Relaxed structures from a DFT study of a regular Si-O bond near the interface of nitrided SiO2 on Si(001)

They can include metastable forms and reference structures, such as a clean host or a free molecule. Learned potentials proposed many of the starting structures, and made any amorphous part.

A reaction's end (H7N9O79Si169), relaxed in HSE06:
264
Lattice="12.1738 0 0 0 12.1738 0 0.1774 0.0424 29.7856" pbc="T T T"
O 0.739 5.75 0.161
O 4.877 9.831 0.188
O 7.218 2.589 0.339
Si 10.702 11.729 0.344
Si 1.613 0.294 0.381
Si 8.766 3.046 0.577
Si 4.023 5.374 0.579
Si 10.768 7.879 0.619
Si 6.369 10.361 0.626
Si 5.784 1.913 0.685
O 1.287 3.397 0.669
Si 3.427 9.271 0.733
Si 8.497 6.987 0.753
Si 0.073 6.336 1.579
Si 9.796 1.258 1.752
Si 1.41 2.201 1.775
Si 10.944 9.88 1.821
Si 4.857 3.66 1.924
Si 8.615 4.958 1.909
Si 3.756 7.286 1.894
Si 7.352 8.639 1.918
Si 6.104 0.033 2.016
Si 2.423 10.932 1.969
Si 11.643 1.839 3.122
Si 10.563 5.44 3.107
Si 1.839 6.755 3.14
Si 8.029 0.613 3.229
Si 6.74 4.321 3.215
Si 3.082 2.966 3.269
Si 5.56 7.915 3.255
Si 9.169 9.285 3.255
Si 0.6 10.302 3.253
Si 4.239 11.64 3.309
Si 0.04 0.022 4.541
Si 7.382 2.471 4.545
Si 11.059 3.649 4.537
Si 2.433 4.882 4.497
Si 9.859 7.328 4.453
Si 6.151 6.104 4.613
Si 1.254 8.508 4.597
Si 4.9 9.759 4.576
Si 3.704 1.241 4.702
Si 8.581 11.026 4.671
Si 9.21 3.08 5.899
Si 0.666 4.277 5.923
Si 4.272 5.487 5.89
Si 8.031 6.723 5.876
Si 11.603 7.919 5.926
Si 3.09 9.133 5.934
Si 6.724 10.378 5.946
Si 1.839 0.618 5.963
Si 5.578 1.858 5.959
Si 10.433 11.611 5.968
Si 6.145 0.022 7.313
Si 9.809 1.268 7.291
Si 1.266 2.468 7.299
Si 4.92 3.69 7.282
Si 8.604 4.909 7.268
Si 0.05 6.102 7.283
Si 3.695 7.302 7.282
Si 7.378 8.533 7.259
Si 11.023 9.752 7.292
Si 2.477 10.955 7.292
Si 7.989 0.628 8.639
Si 3.098 3.07 8.65
Si 6.755 4.315 8.624
Si 10.412 5.516 8.65
Si 5.542 7.914 8.619
Si 9.186 9.15 8.637
Si 4.304 11.579 8.643
Si 11.623 1.87 8.66
Si 1.874 6.708 8.651
Si 0.674 10.336 8.66
Si 3.69 1.232 9.989
Si 7.373 2.47 9.96
Si 11.035 3.707 10.004
Si 2.511 4.903 10.025
Si 6.154 6.124 10.021
Si 9.791 7.336 10.018
Si 1.265 8.514 10.035
Si 4.906 9.735 9.985
Si 8.582 10.97 9.996
Si 0.068 12.186 9.976
Si 5.535 1.856 11.293
Si 9.197 3.098 11.316
Si 6.736 10.347 11.325
Si 10.431 11.568 11.327
Si 1.877 0.605 11.36
Si 0.686 4.29 11.378
Si 4.33 5.545 11.402
Si 7.977 6.724 11.393
Si 11.604 7.932 11.401
Si 3.091 9.127 11.388
Si 9.848 1.261 12.605
Si 6.088 12.185 12.625
Si 1.318 2.446 12.705
Si 4.992 3.678 12.672
Si 8.594 4.877 12.737
Si 7.345 8.557 12.737
Si 2.43 10.941 12.74
Si 12.221 6.097 12.751
Si 3.715 7.361 12.823
Si 11.004 9.778 12.752
Si 7.973 0.66 13.833
Si 11.653 1.817 14.025
Si 3.194 3.057 14.007
Si 4.277 11.559 14.027
Si 6.779 4.255 14.099
Si 10.42 5.423 14.121
Si 1.831 6.739 14.139
Si 9.166 9.185 14.087
Si 5.574 7.983 14.188
Si 0.619 10.356 14.183
Si 7.424 2.359 15.332
Si 8.54 11.136 15.288
Si 3.763 1.228 15.366
Si 2.527 4.845 15.353
Si 9.79 7.297 15.37
Si 12.195 0.055 15.511
Si 11.049 3.565 15.474
Si 6.17 6.052 15.483
Si 4.968 9.887 15.542
Si 1.187 8.529 15.591
Si 5.771 1.286 16.589
Si 1.871 0.918 16.725
Si 9.372 2.408 16.654
Si 0.885 3.865 16.692
Si 4.174 5.828 16.708
Si 7.93 6.98 16.718
Si 6.633 11.227 16.674
Si 10.125 12.181 16.674
Si 3.195 8.899 16.8
Si 11.379 8.089 16.874
H 10.797 9.46 16.926
O 3.718 7.366 17.006
O 7.236 8.487 17.01
O 1.397 2.404 17.259
H 5.609 1.879 17.939
O 0.724 4.881 17.952
O 2.326 12.152 17.992
O 9.031 3.21 18.088
O 4.233 5.175 18.203
N 9.978 11.354 18.226
N 7.204 10.809 18.333
N 3.018 9.494 18.442
O 0.427 10.468 18.382
Si 7.045 9.108 18.51
Si 1.964 10.801 18.815
Si 8.415 6.691 19.012
O 5.576 8.762 19.044
Si 8.49 11.674 19.074
Si 11.192 7.471 19.227
Si 11.205 10.579 19.196
O 8.206 1.099 19.27
O 8.137 8.282 19.398
Si 8.389 2.701 19.489
Si 0.842 5.227 19.523
O 7.16 5.841 19.549
Si 4.076 8.747 19.612
Si 3.815 5.596 19.718
N 9.955 6.21 19.663
O 0.429 6.794 19.701
H 5.205 0.112 19.934
H 4.649 0.604 19.883
O 6.915 3.291 19.867
O 3.727 7.198 19.932
N 10.964 9.021 20.04
O 2.345 4.992 20.061
O 11.886 4.35 20.28
O 1.98 11.047 20.409
O 11.349 11.702 20.376
Si 6.551 4.728 20.536
O 8.772 11.159 20.588
Si 10.37 4.802 20.691
O 4.952 4.922 20.656
N 9.393 3.307 20.782
O 4.033 9.613 20.985
Si 10.095 11.681 21.402
Si 2.906 10.574 21.646
Si 10.723 9.023 21.776
O 7.323 4.98 21.94
O 9.837 0.907 22.062
O 10.496 5.334 22.237
O 9.411 8.207 22.239
Si 9.307 2.401 22.294
O 3.453 11.926 22.333
O 10.478 10.506 22.411
O 12.017 8.478 22.584
O 2.138 9.702 22.754
O 7.846 2.219 23.015
O 5.83 0.506 23.08
O 10.373 3.007 23.328
Si 7.039 5.64 23.386
Si 10.983 4.483 23.532
O 5.442 5.539 23.469
O 7.441 7.201 23.539
Si 4.299 0.307 23.575
O 0.415 4.434 23.629
Si 0.921 9.112 23.613
Si 8.736 8.169 23.72
Si 6.978 1.223 23.975
O 2.891 5.251 24.012
O 3.84 1.756 24.169
O 8.371 9.643 24.315
O 7.777 4.769 24.536
O 7.904 0.066 24.568
Si 4.369 5.433 24.639
H 9.668 7.542 24.65
O 1.386 7.918 24.595
O 0.352 10.284 24.557
Si 1.57 4.649 24.726
O 4.174 11.388 24.761
O 10.351 5.03 24.909
O 10.269 11.436 25.088
O 6.178 1.959 25.218
Si 8.715 10.991 25.161
Si 4.624 2.457 25.435
O 4.659 4.077 25.475
O 4.525 6.783 25.511
O 1.888 3.309 25.561
Si 8.958 4.634 25.642
Si 11.643 10.909 25.741
O 1.102 5.663 25.868
O 5.354 9.384 25.926
Si 0.875 7.231 25.966
Si 4.359 10.653 26.169
O 9.047 3.145 26.27
O 11.479 7.414 26.252
Si 5.25 7.855 26.485
O 0.323 12.042 26.503
O 2.978 10.009 26.735
O 8.353 10.776 26.72
O 8.689 5.648 26.847
O 6.719 7.354 26.848
N 3.78 2.056 26.907
O 11.245 9.858 26.893
Si 2.291 2.934 27.085
O 1.669 7.805 27.233
O 9.199 8.185 27.262
Si 10.795 8.39 27.334
O 4.841 11.754 27.27
O 10.799 1.509 27.493
Si 8.137 6.998 27.506
Si 9.393 2.275 27.6
O 1.157 2.006 27.719
Si 2.852 8.741 27.743
Si 12.236 0.844 27.769
H 7.27 1.351 27.804
O 4.265 7.938 27.769
N 8.234 1.055 27.869
Si 4.208 0.86 28.062
O 2.329 4.23 28.079
Si 8.445 11.556 28.136
O 11.319 8.096 28.818
O 9.53 3.314 28.853
O 9.868 11.342 28.906
O 2.949 0.441 28.992
O 5.345 1.491 29.026
O 7.958 6.772 29.081
O 7.31 10.859 29.053
H 5.103 5.619 29.203
O 2.565 9.183 29.255
N 0.212 0.118 29.356
Si 2.083 4.685 29.632

A reaction's end (H7N9O79Si169), relaxed in HSE06:
264
Lattice="12.1738 0 0 0 12.1738 0 0.1774 0.0424 29.7856" pbc="T T T"
O 0.739 5.754 0.16
O 4.879 9.84 0.189
O 7.216 2.593 0.333
Si 10.706 11.734 0.344
Si 1.617 0.298 0.377
Si 8.764 3.048 0.573
Si 4.023 5.381 0.578
Si 10.771 7.886 0.616
Si 6.372 10.367 0.625
Si 5.782 1.915 0.678
O 1.29 3.402 0.664
Si 8.5 6.995 0.749
Si 3.429 9.278 0.733
Si 0.073 6.34 1.577
Si 9.794 1.263 1.751
Si 1.411 2.206 1.771
Si 10.944 9.886 1.821
Si 4.855 3.664 1.919
Si 8.613 4.963 1.904
Si 3.755 7.292 1.893
Si 7.352 8.644 1.917
Si 6.104 0.038 2.014
Si 2.422 10.937 1.969
Si 11.641 1.845 3.118
Si 10.559 5.445 3.104
Si 1.837 6.762 3.139
Si 8.026 0.62 3.229
Si 6.737 4.326 3.211
Si 3.08 2.972 3.267
Si 5.558 7.921 3.254
Si 9.167 9.291 3.255
Si 0.598 10.308 3.254
Si 4.238 11.646 3.308
Si 0.034 0.029 4.54
Si 7.376 2.478 4.543
Si 11.054 3.654 4.534
Si 2.428 4.888 4.495
Si 9.855 7.333 4.452
Si 6.146 6.109 4.61
Si 1.249 8.513 4.597
Si 4.896 9.765 4.575
Si 3.699 1.248 4.701
Si 8.575 11.032 4.67
Si 9.204 3.086 5.897
Si 0.66 4.284 5.921
Si 4.267 5.493 5.888
Si 8.024 6.728 5.873
Si 11.598 7.924 5.926
Si 3.085 9.141 5.934
Si 6.718 10.386 5.946
Si 1.833 0.626 5.963
Si 5.571 1.867 5.958
Si 10.426 11.618 5.967
Si 6.136 0.03 7.312
Si 9.8 1.275 7.29
Si 1.257 2.475 7.298
Si 4.91 3.697 7.283
Si 8.596 4.914 7.266
Si 12.215 6.107 7.282
Si 3.688 7.307 7.28
Si 7.369 8.539 7.257
Si 11.014 9.758 7.29
Si 2.469 10.963 7.292
Si 7.978 0.638 8.64
Si 6.746 4.322 8.623
Si 1.866 6.712 8.649
Si 5.533 7.921 8.618
Si 9.176 9.156 8.635
Si 4.296 11.59 8.644
Si 11.613 1.877 8.657
Si 3.086 3.078 8.652
Si 10.401 5.521 8.65
Si 0.664 10.344 8.658
Si 12.231 0.022 9.974
Si 3.681 1.242 9.993
Si 7.362 2.479 9.963
Si 11.021 3.71 10.006
Si 2.494 4.909 10.03
Si 6.143 6.13 10.02
Si 9.775 7.34 10.018
Si 1.253 8.518 10.029
Si 4.896 9.743 9.983
Si 8.571 10.976 9.992
Si 5.526 1.868 11.301
Si 9.184 3.106 11.322
Si 6.725 10.356 11.323
Si 10.418 11.58 11.321
Si 1.865 0.613 11.36
Si 0.666 4.295 11.384
Si 4.319 5.548 11.4
Si 7.96 6.729 11.398
Si 11.591 7.937 11.393
Si 3.077 9.135 11.379
Si 6.082 0.02 12.626
Si 9.831 1.266 12.608
Si 1.306 2.452 12.709
Si 4.987 3.693 12.685
Si 8.576 4.883 12.747
Si 7.33 8.567 12.738
Si 10.994 9.786 12.736
Si 2.418 10.945 12.736
Si 12.181 6.101 12.755
Si 3.697 7.367 12.811
Si 7.959 0.668 13.847
Si 11.638 1.823 14.024
Si 3.188 3.06 14.012
Si 4.266 11.566 14.018
Si 6.77 4.266 14.126
Si 10.38 5.449 14.147
Si 1.808 6.735 14.116
Si 9.162 9.198 14.073
Si 5.547 7.989 14.181
Si 0.601 10.363 14.174
Si 2.496 4.851 15.346
Si 8.533 11.129 15.284
Si 3.767 1.228 15.368
Si 7.402 2.357 15.359
Si 9.727 7.333 15.397
Si 12.178 0.058 15.509
Si 11.023 3.571 15.47
Si 6.169 6.087 15.496
Si 4.943 9.892 15.533
Si 1.132 8.508 15.563
Si 5.773 1.22 16.601
Si 1.865 0.918 16.707
Si 9.359 2.411 16.666
Si 0.858 3.86 16.685
Si 4.156 5.824 16.682
Si 3.128 8.903 16.745
Si 6.649 11.146 16.691
Si 10.111 12.181 16.68
Si 7.868 7.078 16.787
Si 11.351 8.075 16.888
O 3.759 7.397 17.011
H 10.794 9.455 16.964
O 1.387 2.402 17.244
O 7.157 8.504 17.274
H 5.585 1.785 17.964
O 0.697 4.864 17.953
H 5.269 8.075 17.972
O 2.33 12.152 17.976
O 9.036 3.222 18.099
O 4.214 5.192 18.192
N 9.964 11.368 18.234
N 7.198 10.84 18.338
N 2.918 9.466 18.41
O 0.393 10.504 18.36
O 5.385 8.54 18.822
Si 1.921 10.818 18.797
Si 7.088 9.18 18.928
Si 8.471 6.631 18.993
Si 8.471 11.702 19.079
Si 11.207 7.439 19.241
Si 11.182 10.575 19.196
O 8.204 1.123 19.288
O 8.348 8.201 19.405
Si 8.391 2.715 19.5
Si 0.833 5.177 19.529
O 7.166 5.857 19.555
N 10.004 6.136 19.643
Si 3.886 8.678 19.594
Si 3.778 5.541 19.715
O 0.446 6.751 19.718
O 6.915 3.307 19.868
O 3.58 7.141 19.949
O 2.335 4.888 20.049
N 11.006 9.005 20.046
O 11.906 4.287 20.304
H 6.73 9.531 20.329
O 1.983 11.045 20.394
O 11.357 11.692 20.38
Si 6.555 4.743 20.535
O 4.951 4.936 20.647
O 8.784 11.179 20.588
Si 10.393 4.765 20.699
N 9.397 3.294 20.798
O 4.018 9.579 20.919
Si 10.104 11.678 21.407
Si 2.922 10.574 21.622
Si 10.753 9.017 21.78
O 7.321 4.981 21.942
O 9.858 0.898 22.086
O 10.514 5.322 22.237
Si 9.321 2.389 22.307
O 9.459 8.184 22.258
O 3.518 11.914 22.281
O 10.487 10.496 22.41
O 12.058 8.489 22.585
O 2.176 9.711 22.749
O 7.861 2.217 23.029
O 5.857 0.497 23.082
O 10.386 3.001 23.339
Si 7.049 5.649 23.386
Si 10.995 4.477 23.536
O 5.45 5.556 23.471
O 7.453 7.208 23.533
Si 4.324 0.298 23.557
O 0.427 4.432 23.629
Si 0.954 9.125 23.615
Si 8.756 8.164 23.724
Si 6.995 1.218 23.984
O 2.902 5.253 24.006
O 3.853 1.743 24.154
O 8.393 9.642 24.314
O 7.785 4.778 24.536
O 7.922 0.065 24.581
Si 4.378 5.433 24.638
O 1.419 7.937 24.603
O 0.386 10.303 24.552
Si 1.583 4.65 24.722
H 9.666 7.531 24.673
O 4.168 11.376 24.737
O 10.362 5.029 24.911
O 10.289 11.433 25.087
O 6.183 1.949 25.222
Si 8.735 10.986 25.162
Si 4.627 2.448 25.426
O 4.667 4.069 25.461
O 4.53 6.775 25.525
O 1.899 3.311 25.558
Si 8.966 4.638 25.642
Si 11.666 10.915 25.737
O 1.117 5.669 25.86
O 5.357 9.384 25.911
Si 0.896 7.237 25.965
O 11.501 7.421 26.248
Si 4.359 10.65 26.152
O 9.048 3.148 26.269
Si 5.262 7.858 26.482
O 0.338 12.052 26.503
O 2.981 10.005 26.724
O 8.372 10.771 26.722
O 8.7 5.653 26.848
O 6.736 7.365 26.836
N 3.782 2.054 26.899
O 11.272 9.861 26.889
Si 2.297 2.938 27.083
O 1.69 7.796 27.24
O 9.218 8.189 27.258
Si 10.814 8.395 27.33
O 4.84 11.755 27.251
O 10.803 1.51 27.489
Si 8.15 7.006 27.5
Si 9.395 2.276 27.597
O 1.16 2.017 27.721
Si 2.865 8.744 27.742
Si 12.241 0.852 27.768
H 7.274 1.349 27.804
O 4.285 7.951 27.772
N 8.239 1.054 27.866
Si 4.21 0.857 28.053
O 2.338 4.235 28.075
Si 8.452 11.556 28.135
O 11.332 8.104 28.817
O 9.532 3.315 28.851
O 9.874 11.343 28.906
O 2.951 0.439 28.985
O 5.347 1.486 29.019
O 7.962 6.785 29.074
O 7.314 10.862 29.05
H 5.104 5.628 29.203
O 2.573 9.193 29.251
N 0.215 0.125 29.355
Si 2.085 4.691 29.628

A reaction's end (H7N9O79Si169), relaxed in r2SCAN:
264
Lattice="12.1738 0 0 0 12.1738 0 0.1774 0.0424 29.7856" pbc="T T T"
O 0.748 5.767 0.131
O 4.862 9.845 0.167
O 7.218 2.593 0.307
Si 10.697 11.719 0.333
Si 1.613 0.288 0.37
Si 8.767 3.047 0.556
O 1.29 3.408 0.643
Si 4.035 5.381 0.552
Si 10.768 7.878 0.597
Si 6.361 10.363 0.608
Si 5.784 1.914 0.668
Si 8.488 6.994 0.731
Si 3.416 9.277 0.723
Si 0.077 6.339 1.558
Si 9.794 1.258 1.734
Si 1.413 2.208 1.75
Si 10.944 9.874 1.809
Si 4.856 3.664 1.905
Si 8.614 4.962 1.887
Si 3.759 7.289 1.875
Si 7.349 8.644 1.904
Si 6.106 0.035 2.001
Si 2.421 10.936 1.967
Si 11.644 1.842 3.102
Si 10.562 5.44 3.091
Si 1.841 6.755 3.123
Si 8.029 0.616 3.218
Si 6.741 4.323 3.199
Si 5.558 7.918 3.243
Si 9.167 9.285 3.246
Si 0.596 10.303 3.246
Si 3.081 2.97 3.252
Si 4.243 11.642 3.3
Si 9.859 7.328 4.446
Si 0.038 0.027 4.531
Si 7.381 2.475 4.535
Si 11.057 3.65 4.524
Si 2.432 4.884 4.487
Si 6.15 6.106 4.601
Si 1.254 8.507 4.587
Si 4.9 9.761 4.57
Si 3.703 1.246 4.69
Si 8.581 11.028 4.661
Si 9.209 3.081 5.892
Si 0.664 4.279 5.914
Si 4.272 5.49 5.882
Si 8.028 6.724 5.87
Si 11.604 7.919 5.92
Si 3.089 9.136 5.928
Si 6.725 10.381 5.941
Si 1.839 0.622 5.955
Si 5.576 1.862 5.951
Si 10.432 11.614 5.962
Si 6.143 0.025 7.308
Si 9.807 1.27 7.288
Si 1.264 2.471 7.294
Si 4.919 3.693 7.278
Si 8.604 4.91 7.264
Si 0.049 6.103 7.279
Si 3.694 7.304 7.278
Si 7.377 8.536 7.256
Si 11.023 9.755 7.287
Si 2.475 10.959 7.287
Si 7.986 0.631 8.639
Si 3.096 3.073 8.647
Si 6.754 4.317 8.623
Si 10.41 5.518 8.649
Si 5.54 7.917 8.618
Si 9.186 9.153 8.637
Si 4.303 11.582 8.642
Si 11.621 1.872 8.658
Si 1.873 6.71 8.65
Si 0.672 10.34 8.659
Si 0.065 0.016 9.979
Si 3.687 1.235 9.99
Si 7.37 2.472 9.963
Si 11.033 3.708 10.006
Si 2.509 4.905 10.026
Si 6.154 6.127 10.022
Si 9.791 7.339 10.02
Si 1.264 8.518 10.037
Si 4.905 9.738 9.987
Si 8.581 10.972 9.999
Si 5.532 1.858 11.297
Si 9.195 3.099 11.321
Si 6.734 10.349 11.331
Si 10.428 11.572 11.334
Si 1.874 0.609 11.365
Si 0.684 4.292 11.382
Si 4.329 5.547 11.405
Si 7.975 6.727 11.398
Si 11.603 7.936 11.406
Si 3.09 9.131 11.393
Si 9.845 1.265 12.618
Si 6.086 12.188 12.633
Si 1.314 2.449 12.714
Si 4.989 3.681 12.678
Si 8.592 4.879 12.742
Si 7.343 8.559 12.747
Si 2.428 10.946 12.749
Si 12.221 6.099 12.757
Si 3.714 7.364 12.829
Si 11.001 9.782 12.763
Si 7.967 0.664 13.847
Si 11.651 1.822 14.041
Si 3.191 3.062 14.017
Si 4.274 11.565 14.04
Si 6.775 4.258 14.107
Si 10.419 5.424 14.126
Si 1.831 6.74 14.148
Si 9.162 9.189 14.101
Si 5.571 7.986 14.2
Si 0.617 10.361 14.195
Si 7.419 2.366 15.348
Si 8.531 11.14 15.307
Si 3.761 1.237 15.381
Si 2.527 4.848 15.368
Si 9.791 7.295 15.377
Si 12.192 0.058 15.529
Si 11.047 3.575 15.491
Si 6.167 6.05 15.496
Si 1.186 8.53 15.601
Si 4.963 9.892 15.556
Si 5.765 1.301 16.616
Si 1.869 0.925 16.739
Si 9.369 2.419 16.672
Si 0.883 3.876 16.71
Si 4.175 5.825 16.728
Si 7.933 6.975 16.725
Si 6.622 11.237 16.698
Si 10.12 12.184 16.695
Si 3.192 8.897 16.811
Si 11.382 8.075 16.887
H 10.796 9.444 16.946
O 3.717 7.364 17.034
O 7.247 8.49 17.017
O 1.395 2.412 17.283
H 5.604 1.899 17.965
O 0.726 4.895 17.971
O 2.332 12.16 18.007
O 9.02 3.221 18.107
O 4.234 5.168 18.226
N 9.969 11.35 18.246
O 0.422 10.482 18.385
N 7.194 10.807 18.357
Si 7.046 9.103 18.522
N 3.015 9.494 18.454
Si 1.962 10.804 18.822
Si 8.414 6.687 19.022
O 5.574 8.737 19.044
Si 8.482 11.669 19.1
Si 11.197 7.47 19.242
Si 11.205 10.584 19.211
O 8.197 1.096 19.292
O 8.143 8.283 19.413
Si 8.382 2.7 19.508
Si 0.844 5.227 19.548
O 7.146 5.846 19.552
Si 4.075 8.744 19.62
Si 3.812 5.594 19.74
N 9.954 6.207 19.675
O 0.433 6.796 19.734
H 5.187 12.066 19.804
H 4.676 0.425 19.885
O 6.906 3.29 19.886
O 3.714 7.197 19.952
O 2.345 4.981 20.087
N 10.972 9.022 20.052
O 11.886 4.346 20.301
O 1.968 11.042 20.419
O 11.343 11.707 20.397
Si 6.548 4.733 20.549
O 8.764 11.151 20.616
Si 10.366 4.8 20.704
O 4.95 4.925 20.685
N 9.394 3.299 20.797
O 4.044 9.622 20.988
Si 10.091 11.675 21.43
Si 2.912 10.58 21.649
Si 10.734 9.012 21.789
O 7.34 4.989 21.944
O 9.825 0.897 22.099
O 10.481 5.344 22.249
O 9.421 8.188 22.241
Si 9.304 2.401 22.311
O 3.454 11.944 22.32
O 10.487 10.494 22.433
O 12.031 8.46 22.591
O 2.155 9.704 22.762
O 7.837 2.237 23.026
O 5.835 0.507 23.083
O 10.371 3.012 23.345
Si 7.046 5.641 23.393
Si 10.984 4.49 23.538
O 5.448 5.526 23.476
O 7.433 7.207 23.548
Si 4.298 0.321 23.567
O 0.419 4.437 23.609
Si 0.94 9.099 23.616
Si 8.741 8.161 23.723
Si 6.981 1.228 23.982
O 2.893 5.238 24.004
O 3.847 1.777 24.157
O 8.387 9.645 24.303
O 7.789 4.771 24.541
O 7.917 0.072 24.565
Si 4.367 5.431 24.641
O 1.425 7.904 24.59
O 0.362 10.265 24.564
Si 1.569 4.638 24.715
H 9.666 7.528 24.657
O 4.154 11.401 24.752
O 10.371 5.038 24.925
O 10.286 11.448 25.084
O 6.182 1.958 25.233
Si 8.73 10.993 25.151
Si 4.625 2.46 25.438
O 1.875 3.291 25.547
O 4.657 4.083 25.495
O 4.505 6.791 25.505
Si 8.972 4.633 25.646
Si 11.658 10.913 25.739
O 1.093 5.649 25.862
O 5.356 9.388 25.898
Si 0.89 7.222 25.957
O 11.492 7.437 26.222
Si 4.355 10.652 26.153
O 9.051 3.133 26.251
Si 5.254 7.86 26.468
O 0.353 12.048 26.488
O 2.972 10.004 26.719
O 8.36 10.761 26.706
O 6.73 7.349 26.8
N 3.77 2.043 26.898
O 8.706 5.642 26.859
O 11.251 9.878 26.905
Si 2.286 2.93 27.074
O 1.686 7.779 27.234
O 9.206 8.191 27.249
Si 10.804 8.399 27.318
O 4.853 11.744 27.259
O 10.794 1.482 27.475
Si 8.139 7.003 27.488
Si 9.392 2.261 27.583
O 1.15 2.018 27.734
Si 2.857 8.737 27.736
Si 12.241 0.84 27.76
H 7.262 1.342 27.782
O 4.286 7.954 27.768
N 8.228 1.045 27.852
Si 4.208 0.847 28.05
O 2.337 4.243 28.049
Si 8.439 11.546 28.121
O 9.537 3.309 28.831
O 11.337 8.085 28.797
O 9.86 11.326 28.897
O 2.945 0.414 28.972
O 5.345 1.484 29.011
O 7.292 10.849 29.025
O 7.929 6.793 29.062
H 5.121 5.621 29.177
O 2.552 9.186 29.245
N 0.211 0.104 29.344
Si 2.093 4.698 29.605
